Relaxed crystal structures

CuAl2TaN4 (P-3m1), relaxed in r2SCAN:
{"group": "P-3m1", "cell": {"a": 3.13, "c": 10.734}, "sites": [["Cu", "1a", 0, 0, 0], ["Ta", "1b", 0, 0, 0.5], ["N", "2c", 0, 0, 0.1767], ["Al", "2d", "1/3", "2/3", 0.2163], ["N", "2d", "1/3", "2/3", 0.401]]}

LiCuAl2O4 (P-3m1), relaxed in r2SCAN:
{"group": "P-3m1", "cell": {"a": 2.82, "c": 10.376}, "sites": [["Cu", "1a", 0, 0, 0], ["Li", "1b", 0, 0, 0.5], ["O", "2c", 0, 0, 0.1795], ["Al", "2d", "1/3", "2/3", 0.2725], ["O", "2d", "1/3", "2/3", 0.6295]]}
